Relaxed structures from a DFT study of an adlayer of atomic Br on N-terminated ε-TaN(10-11)

They can include metastable forms and reference structures, such as a clean host or a free molecule. Learned potentials proposed many of the starting structures, and made any amorphous part.

A slab (12 Br, 48 N and 48 Ta atoms), relaxed in rev-vdW-DF2 with the first 56 atoms held:
108
Lattice="10.7408 0 0 0 10.4199 0 0 0 25" pbc="T T F"
N 3.712 1.023 6
N 9.083 3.628 6
N 3.712 6.233 6
N 9.083 8.838 6
Ta 5.541 0 6.553
Ta 0.17 2.605 6.553
Ta 5.541 5.21 6.553
Ta 0.17 7.815 6.553
Ta 2.224 0 6.961
N 7.594 0.559 6.961
Ta 7.594 2.605 6.961
N 2.224 3.164 6.961
Ta 2.224 5.21 6.961
N 7.594 5.769 6.961
Ta 7.594 7.815 6.961
N 2.224 8.374 6.961
Ta 9.648 0 7.369
Ta 4.277 2.605 7.369
Ta 9.648 5.21 7.369
Ta 4.277 7.815 7.369
N 0.735 1.023 7.922
N 6.106 3.628 7.922
N 0.735 6.233 7.922
N 6.106 8.838 7.922
N 5.292 1.023 8.447
N 10.662 3.628 8.447
N 5.292 6.233 8.447
N 10.662 8.838 8.447
Ta 7.12 0 9
Ta 1.75 2.605 9
Ta 7.12 5.21 9
Ta 1.75 7.815 9
Ta 3.803 0 9.408
N 9.174 0.559 9.408
Ta 9.174 2.605 9.408
N 3.803 3.164 9.408
Ta 3.803 5.21 9.408
N 9.174 5.769 9.408
Ta 9.174 7.815 9.408
N 3.803 8.374 9.408
Ta 0.486 0 9.816
Ta 5.857 2.605 9.816
Ta 0.486 5.21 9.816
Ta 5.857 7.815 9.816
N 2.315 1.023 10.369
N 7.685 3.628 10.369
N 2.315 6.233 10.369
N 7.685 8.838 10.369
N 6.872 1.023 10.894
N 1.501 3.628 10.894
N 6.872 6.233 10.894
N 1.501 8.838 10.894
Ta 8.7 0 11.447
Ta 3.33 2.605 11.447
Ta 8.7 5.21 11.447
Ta 3.33 7.815 11.447
N 0.023 0.56 11.828
Ta 0.006 2.597 11.816
N 5.405 3.131 11.838
Ta 5.399 5.165 11.821
Ta 5.389 0.034 11.903
N 0.03 5.777 11.887
Ta 0.038 7.814 11.887
N 5.39 8.399 11.881
Ta 2.107 0.017 12.25
Ta 7.439 7.805 12.243
Ta 7.54 2.597 12.304
Ta 2.068 5.179 12.281
N 9.266 3.645 12.652
N 3.901 6.183 12.749
N 9.215 8.818 12.69
N 3.837 1.036 12.761
N 8.448 0.851 13.396
N 3.039 3.54 13.426
N 8.464 6.184 13.421
N 3.062 8.746 13.583
Ta 5.006 2.496 13.825
Ta 10.362 10.286 13.784
Ta 10.251 4.977 13.92
Ta 4.989 7.64 13.904
N 0.255 8.267 14.135
N 1.598 0.6 14.223
N 7.022 8.438 14.2
N 5.57 0.422 14.285
N 7.043 3.031 14.326
Ta 6.934 5.074 14.251
N 1.587 5.711 14.251
Ta 1.422 2.576 14.369
Ta 9.025 7.817 14.649
Ta 3.659 5.174 14.7
Ta 3.629 0.04 14.767
Ta 7.431 10.325 14.849
N 10.307 3.294 14.994
N 5.401 6.067 14.999
Ta 1.94 7.565 15.011
Ta 8.602 3.142 15.879
Br 9.85 0.687 16.171
Br 4.682 3.392 16.217
Br 4.64 8.573 16.249
Br 10.282 6.177 16.294
Br 1.613 3.099 16.814
Br 7.314 5.134 16.925
Br 6.877 1.297 17.04
Br 8.058 8.551 16.951
Br 2.918 6.044 17.055
Br 1.223 8.87 17.071
Br 3.529 0.716 17.256
Br 9.438 3.152 18.319

A slab (12 Br, 48 N and 48 Ta atoms), relaxed in rev-vdW-DF2 with the first 56 atoms held:
108
Lattice="10.7408 0 0 0 10.4199 0 0 0 25" pbc="T T F"
N 3.712 1.023 6
N 9.083 3.628 6
N 3.712 6.233 6
N 9.083 8.838 6
Ta 5.541 0 6.553
Ta 0.17 2.605 6.553
Ta 5.541 5.21 6.553
Ta 0.17 7.815 6.553
Ta 2.224 0 6.961
N 7.594 0.559 6.961
Ta 7.594 2.605 6.961
N 2.224 3.164 6.961
Ta 2.224 5.21 6.961
N 7.594 5.769 6.961
Ta 7.594 7.815 6.961
N 2.224 8.374 6.961
Ta 9.648 0 7.369
Ta 4.277 2.605 7.369
Ta 9.648 5.21 7.369
Ta 4.277 7.815 7.369
N 0.735 1.023 7.922
N 6.106 3.628 7.922
N 0.735 6.233 7.922
N 6.106 8.838 7.922
N 5.292 1.023 8.447
N 10.662 3.628 8.447
N 5.292 6.233 8.447
N 10.662 8.838 8.447
Ta 7.12 0 9
Ta 1.75 2.605 9
Ta 7.12 5.21 9
Ta 1.75 7.815 9
Ta 3.803 0 9.408
N 9.174 0.559 9.408
Ta 9.174 2.605 9.408
N 3.803 3.164 9.408
Ta 3.803 5.21 9.408
N 9.174 5.769 9.408
Ta 9.174 7.815 9.408
N 3.803 8.374 9.408
Ta 0.486 0 9.816
Ta 5.857 2.605 9.816
Ta 0.486 5.21 9.816
Ta 5.857 7.815 9.816
N 2.315 1.023 10.369
N 7.685 3.628 10.369
N 2.315 6.233 10.369
N 7.685 8.838 10.369
N 6.872 1.023 10.894
N 1.501 3.628 10.894
N 6.872 6.233 10.894
N 1.501 8.838 10.894
Ta 8.7 0 11.447
Ta 3.33 2.605 11.447
Ta 8.7 5.21 11.447
Ta 3.33 7.815 11.447
N 0.016 5.746 11.827
Ta 0.034 7.775 11.814
Ta 5.401 0.021 11.884
N 0.027 0.564 11.888
Ta 0.04 2.617 11.887
N 5.403 3.194 11.881
Ta 5.399 5.25 11.892
N 5.403 8.396 11.872
Ta 7.459 2.594 12.233
Ta 2.096 5.202 12.234
Ta 7.466 7.807 12.235
Ta 2.063 10.398 12.263
N 3.833 0.998 12.717
N 9.226 3.608 12.71
N 3.839 6.221 12.74
N 9.286 8.78 12.735
N 3.102 8.738 13.419
N 8.406 0.873 13.524
N 3.097 3.497 13.54
N 8.414 6.069 13.498
Ta 5.026 2.368 13.813
Ta 10.38 5.046 13.798
Ta 5.038 7.602 13.814
Ta 10.332 10.224 13.9
N 7.011 3.144 14.223
N 1.619 5.711 14.227
N 7.01 8.343 14.219
N 5.603 0.418 14.264
N 1.642 0.539 14.255
N 0.259 3.008 14.259
N 5.576 5.591 14.312
Ta 1.544 7.699 14.316
Ta 9.046 2.554 14.627
Ta 3.629 5.177 14.726
Ta 9.029 7.78 14.663
Ta 3.673 10.321 14.667
Ta 2.013 2.357 15.019
Ta 7.367 4.988 15.003
N 10.727 8.664 15.018
Ta 7.332 10.16 15.08
Br 4.574 3.179 16.187
Br 9.912 5.885 16.222
Br 4.804 8.525 16.215
Br 9.845 0.732 16.281
Br 8.301 3.35 16.941
Br 2.901 0.678 16.993
Br 1.55 8.19 16.996
Br 8.297 8.556 17.029
Br 3.311 5.76 17.142
Br 1.099 3.311 17.211
Br 6.471 0.737 17.311
Br 6.556 5.879 17.253

A slab (48 N and 48 Ta atoms), relaxed in rev-vdW-DF2 with the first 56 atoms held:
96
Lattice="10.7408 0 0 0 10.4199 0 0 0 25" pbc="T T F"
N 3.712 1.023 6
N 9.083 3.628 6
N 3.712 6.233 6
N 9.083 8.838 6
Ta 5.541 0 6.553
Ta 0.17 2.605 6.553
Ta 5.541 5.21 6.553
Ta 0.17 7.815 6.553
Ta 2.224 0 6.961
N 7.594 0.559 6.961
Ta 7.594 2.605 6.961
N 2.224 3.164 6.961
Ta 2.224 5.21 6.961
N 7.594 5.769 6.961
Ta 7.594 7.815 6.961
N 2.224 8.374 6.961
Ta 9.648 0 7.369
Ta 4.277 2.605 7.369
Ta 9.648 5.21 7.369
Ta 4.277 7.815 7.369
N 0.735 1.023 7.922
N 6.106 3.628 7.922
N 0.735 6.233 7.922
N 6.106 8.838 7.922
N 5.292 1.023 8.447
N 10.662 3.628 8.447
N 5.292 6.233 8.447
N 10.662 8.838 8.447
Ta 7.12 0 9
Ta 1.75 2.605 9
Ta 7.12 5.21 9
Ta 1.75 7.815 9
Ta 3.803 0 9.408
N 9.174 0.559 9.408
Ta 9.174 2.605 9.408
N 3.803 3.164 9.408
Ta 3.803 5.21 9.408
N 9.174 5.769 9.408
Ta 9.174 7.815 9.408
N 3.803 8.374 9.408
Ta 0.486 0 9.816
Ta 5.857 2.605 9.816
Ta 0.486 5.21 9.816
Ta 5.857 7.815 9.816
N 2.315 1.023 10.369
N 7.685 3.628 10.369
N 2.315 6.233 10.369
N 7.685 8.838 10.369
N 6.872 1.023 10.894
N 1.501 3.628 10.894
N 6.872 6.233 10.894
N 1.501 8.838 10.894
Ta 8.7 0 11.447
Ta 3.33 2.605 11.447
Ta 8.7 5.21 11.447
Ta 3.33 7.815 11.447
N 0.009 0.552 11.856
Ta 0.019 2.591 11.851
N 5.38 3.156 11.856
Ta 5.39 5.196 11.851
N 0.009 5.762 11.857
Ta 0.019 7.801 11.851
N 5.38 8.367 11.857
Ta 5.39 10.406 11.851
Ta 7.436 2.602 12.267
Ta 2.066 5.208 12.267
Ta 7.437 7.812 12.267
Ta 2.066 10.417 12.268
N 3.903 1.022 12.795
N 9.274 3.626 12.795
N 3.904 6.231 12.794
N 9.274 8.836 12.795
N 8.411 1 13.339
N 3.041 3.605 13.339
N 8.412 6.21 13.339
N 3.041 8.815 13.34
Ta 10.351 0.024 13.933
Ta 4.98 2.629 13.934
Ta 10.352 5.234 13.934
Ta 4.982 7.839 13.934
N 1.635 0.593 14.323
Ta 1.491 2.603 14.269
N 7.006 3.197 14.323
Ta 6.862 5.206 14.269
N 1.636 5.804 14.322
Ta 1.49 7.813 14.268
N 7.006 8.409 14.322
Ta 6.86 10.418 14.269
Ta 3.732 0.034 14.594
Ta 9.103 2.638 14.595
Ta 3.733 5.243 14.595
Ta 9.103 7.848 14.594
N 5.372 0.988 15.156
N 0.004 3.592 15.155
N 5.374 6.197 15.156
N 0.003 8.802 15.155
